Relaxed crystal structures

Cd2HfF8 (I-42m), relaxed in r2SCAN+rVV10:
{"group": "I-42m", "cell": {"a": 5.111, "c": 11.097}, "sites": [["Cd", "4e", 0, 0, 0.3263], ["Hf", "2a", 0, 0, 0], ["F", "8i", 0.1792, 0.1792, 0.1628], ["F", "8i", 0.2362, 0.2362, 0.4445]]}

Rb2CdF4 (I4/mmm), relaxed in r2SCAN+rVV10:
{"group": "I4/mmm", "cell": {"a": 4.381, "c": 13.81}, "sites": [["Cd", "2a", 0, 0, 0], ["Rb", "4e", 0, 0, 0.3553], ["F", "4c", 0, 0.5, 0], ["F", "4e", 0, 0, 0.1599]]}

BaHfF6 (Cmme), relaxed in r2SCAN+rVV10:
{"group": "Cmme", "cell": {"a": 7.518, "b": 11.601, "c": 5.325}, "sites": [["Hf", "4a", 0.25, 0, 0], ["Ba", "4g", 0, 0.25, 0.4287], ["F", "8m", 0, 0.0604, 0.1693], ["F", "16o", 0.3086, 0.1278, 0.2459]]}

KCdHfF7 (Cmcm), relaxed in r2SCAN+rVV10:
{"group": "Cmcm", "cell": {"a": 6.792, "b": 10.816, "c": 8.404}, "sites": [["K", "4a", 0, 0, 0], ["Hf", "4c", 0, 0.3009, 0.25], ["Cd", "4c", 0, 0.6904, 0.25], ["F", "4c", 0, 0.4874, 0.25], ["F", "8g", 0.2937, 0.3571, 0.25], ["F", "8g", 0.1768, 0.1427, 0.25], ["F", "8f", 0, 0.2862, 0.0128]]}

RbCdHfF7 (Cmcm), relaxed in r2SCAN+rVV10:
{"group": "Cmcm", "cell": {"a": 6.78, "b": 10.976, "c": 8.467}, "sites": [["Rb", "4a", 0, 0, 0], ["Hf", "4c", 0, 0.3053, 0.25], ["Cd", "4c", 0, 0.6919, 0.25], ["F", "4c", 0, 0.4897, 0.25], ["F", "8g", 0.2946, 0.3585, 0.25], ["F", "8g", 0.177, 0.1491, 0.25], ["F", "8f", 0, 0.2937, 0.0137]]}

HfF4 (I4/mmm), relaxed in r2SCAN+rVV10:
{"group": "I4/mmm", "cell": {"a": 4.098, "c": 7.663}, "sites": [["Hf", "2a", 0, 0, 0], ["F", "4c", 0, 0.5, 0], ["F", "4e", 0, 0, 0.253]]}

CrHfF6 (I4/mmm), relaxed in r2SCAN+rVV10:
{"group": "I4/mmm", "cell": {"a": 5.657, "c": 8.534}, "sites": [["Hf", "2a", 0, 0, 0], ["Cr", "2b", 0, 0, 0.5], ["F", "8h", 0.2512, 0.2512, 0], ["F", "4e", 0, 0, 0.2315]]}

HfF4 (P4/nbm), relaxed in r2SCAN+rVV10:
{"group": "P4/nbm", "origin": 2, "cell": {"a": 4.922, "c": 4.941}, "sites": [["Hf", "2a", 0.25, 0.25, 0], ["F", "8m", 0.066, -0.066, 0.2205]]}

HfGeF8 (C2/c), relaxed in r2SCAN+rVV10:
{"group": "C2/c", "cell": {"a": 6.974, "b": 12.282, "c": 7.025, "beta": 119.57}, "sites": [["Hf", "4e", 0, 0.0033, 0.25], ["Ge", "4e", 0, 0.3997, 0.25], ["F", "4e", 0, 0.2608, 0.25], ["F", "4e", 0, 0.5391, 0.25], ["F", "8f", 0.0905, 0.0834, 0.0437], ["F", "8f", 0.2203, 0.4029, 0.5424], ["F", "8f", 0.2297, 0.4008, 0.1855]]}

HfGeF8 (C2/c), relaxed in r2SCAN:
{"group": "C2/c", "cell": {"a": 6.991, "b": 12.852, "c": 7.042, "beta": 119.89}, "sites": [["Hf", "4e", 0, 0.0019, 0.25], ["Ge", "4e", 0, 0.4017, 0.25], ["F", "4e", 0, 0.2692, 0.25], ["F", "4e", 0, 0.535, 0.25], ["F", "8f", 0.0907, 0.0796, 0.0446], ["F", "8f", 0.2238, 0.4054, 0.5434], ["F", "8f", 0.2286, 0.4044, 0.1842]]}

HfTiF8 (C2/c), relaxed in r2SCAN+rVV10:
{"group": "C2/c", "cell": {"a": 7.156, "b": 10.708, "c": 7.178, "beta": 117.34}, "sites": [["Hf", "4e", 0, 0.0221, 0.25], ["Ti", "4e", 0, 0.4016, 0.25], ["F", "4e", 0, 0.2245, 0.25], ["F", "4e", 0, 0.5647, 0.25], ["F", "8f", 0.0939, 0.0898, 0.0279], ["F", "8f", 0.2007, 0.3989, 0.5365], ["F", "8f", 0.2414, 0.3967, 0.2039]]}

HfSnF8 (C2/c), relaxed in r2SCAN+rVV10:
{"group": "C2/c", "cell": {"a": 7.288, "b": 10.885, "c": 7.208, "beta": 116.66}, "sites": [["Hf", "4e", 0, 0.0188, 0.25], ["Sn", "4e", 0, 0.4034, 0.25], ["F", "4e", 0, 0.2254, 0.25], ["F", "4e", 0, 0.577, 0.25], ["F", "8f", 0.0947, 0.0873, 0.0332], ["F", "8f", 0.2108, 0.4007, 0.5461], ["F", "8f", 0.2543, 0.3932, 0.207]]}

MnHfF8 (C2/c), relaxed in r2SCAN+rVV10:
{"group": "C2/c", "cell": {"a": 7.05, "b": 10.569, "c": 7.107, "beta": 117.76}, "sites": [["Hf", "4e", 0, 0.0242, 0.25], ["Mn", "4e", 0, 0.4008, 0.25], ["F", "4e", 0, 0.2264, 0.25], ["F", "4e", 0, 0.5623, 0.25], ["F", "8f", 0.094, 0.0915, 0.0239], ["F", "8f", 0.1935, 0.3961, 0.5305], ["F", "8f", 0.2318, 0.3962, 0.2005]]}

HfGeF8 (C2/c), relaxed in r2SCAN+rVV10:
{"group": "C2/c", "cell": {"a": 7.019, "b": 10.582, "c": 7.117, "beta": 117.84}, "sites": [["Hf", "4e", 0, 0.0213, 0.25], ["Ge", "4e", 0, 0.402, 0.25], ["F", "4e", 0, 0.2346, 0.25], ["F", "4e", 0, 0.5635, 0.25], ["F", "8f", 0.0918, 0.0928, 0.0279], ["F", "8f", 0.198, 0.3955, 0.531], ["F", "8f", 0.2327, 0.3951, 0.1981]]}

HfGeF8 (Cccm), relaxed in r2SCAN+rVV10:
{"group": "Cccm", "cell": {"a": 11.5, "b": 6.529, "c": 7.05}, "sites": [["Hf", "4a", 0, 0, 0.25], ["Ge", "4e", 0.25, 0.25, 0], ["F", "8l", 0.9438, 0.1471, 0], ["F", "8l", 0.2089, 0.5019, 0], ["F", "16m", 0.1378, 0.195, 0.1831]]}

HfGeF8 (P42/m), relaxed in r2SCAN+rVV10:
{"group": "P4_2/m", "cell": {"a": 6.638, "c": 7.126}, "sites": [["Hf", "2e", 0, 0, 0.25], ["Ge", "2d", 0.5, 0, 0], ["F", "4j", 0.9827, 0.172, 0], ["F", "4j", 0.5416, 0.2536, 0], ["F", "8k", 0.3027, 0.0326, 0.1831]]}

HfVF8 (Cccm), relaxed in r2SCAN+rVV10:
{"group": "Cccm", "cell": {"a": 11.767, "b": 6.438, "c": 7.093}, "sites": [["Hf", "4a", 0, 0, 0.25], ["V", "4e", 0.25, 0.25, 0], ["F", "8l", 0.9456, 0.1497, 0], ["F", "8l", 0.2123, 0.5097, 0], ["F", "16m", 0.135, 0.1953, 0.1844]]}

HfVF8 (C2/c), relaxed in r2SCAN+rVV10:
{"group": "C2/c", "cell": {"a": 7.067, "b": 12.431, "c": 7.067, "beta": 119.4}, "sites": [["Hf", "4e", 0, 0.002, 0.25], ["V", "4e", 0, 0.3999, 0.25], ["F", "4e", 0, 0.2606, 0.25], ["F", "4e", 0, 0.5388, 0.25], ["F", "8f", 0.0919, 0.0818, 0.0456], ["F", "8f", 0.227, 0.4051, 0.5471], ["F", "8f", 0.2357, 0.4022, 0.1869]]}

HfVF8 (Cmmm), relaxed in r2SCAN+rVV10:
{"group": "Cmmm", "cell": {"a": 5.557, "b": 7.769, "c": 5.656}, "sites": [["Hf", "2a", 0, 0, 0], ["V", "2c", 0.5, 0, 0.5], ["F", "4i", 0, 0.2494, 0], ["F", "4j", 0, 0.2772, 0.5], ["F", "8o", 0.2525, 0, 0.2635]]}
